Pd2AlPb3 (Fmm2)

Pd2AlPb3 was modelled from RhIn2 (I4/mcm; itself a constructed crystal) by replacing Rh by Pd, then replacing 75% of the In by Pb in an ordered pattern, then replacing In by Al.

How was it computed?
The geometry is from PBEsol (our DFT code, 420 eV cutoff) under symmetry constraints. Values from the machine-learned potential PET-OMAD-S, r2SCAN (our DFT code) and optPBE-vdW (VASP) follow a separate relaxation.

Computing times, on virtual CPUs of a shared AMD EPYC server
Method | k-points | One run
PBEsol (our DFT code) | 9×9×9 | 80 s on 1 CPU
optPBE-vdW (VASP) | 9×9×9 | not given
r2SCAN (our DFT code) | 9×9×9 | 74 s on 1 CPU
HSEsol (our DFT code) | 7×7×7 | 80 s on 6 CPUs
PET-OMAD-S | n/a | under 1 s on 1 CPU
One run is the wall time to compute the 6-atom cell from scratch, at fixed geometry with those k-points, plus any analysis of its bands, orbitals and charges, which differs between methods.

optPBE-vdW is a nonlocal van der Waals functional whose exchange was fitted to molecular dimers. The density of states is a broadened average over interpolated bands, and can be 20% or more from the value at the Fermi level itself.

Where are the atoms?
The crystal is orthorhombic (Fmm2). Its primitive cell in extended XYZ format, in Å:
6
Lattice="-3.2496 3.2496 2.8602 3.2496 -3.2496 2.8602 3.4243 3.4243 -2.8602" pbc="T T T"
Pd 0.078 0.078 1.43
Pd 0.078 0.078 4.29
Pb 1.112 4.362 0
Pb 2.293 1.187 0
Pb 1.187 2.293 2.86
Al 2.1 -1.15 2.86

What does the calculation predict?
Property | PBEsol | PET-OMAD-S | r2SCAN | optPBE-vdW
Formation energy (eV/atom) | −0.222 | −0.206 | −0.207 | −0.188
Volume per atom (Å³) | 21.22 | 21.34 | 21.84 | 22.98
Bulk modulus (GPa) | 82 | 76 | 71 | n/a
Density of states at E_F (states/eV per atom) | 0.39 | n/a | 0.38 | 0.42
Shear modulus (GPa) | 27 | 21 | 23 | n/a
Debye temperature from elasticity (K) | 188 | 164 | 173 | n/a
Highest phonon at Γ (cm⁻¹) | 180 | 162 | 167 | n/a

It has no band gap in PBEsol, and the states at the Fermi level are mainly Pb p and Pd d. It has none in HSEsol either.

What is known of its stability?
At 0 K, PBEsol finds no imaginary vibration at the zone centre, though PET-OMAD-S finds it unstable, with imaginary vibration in a supercell of 48 atoms (down to 32i cm⁻¹).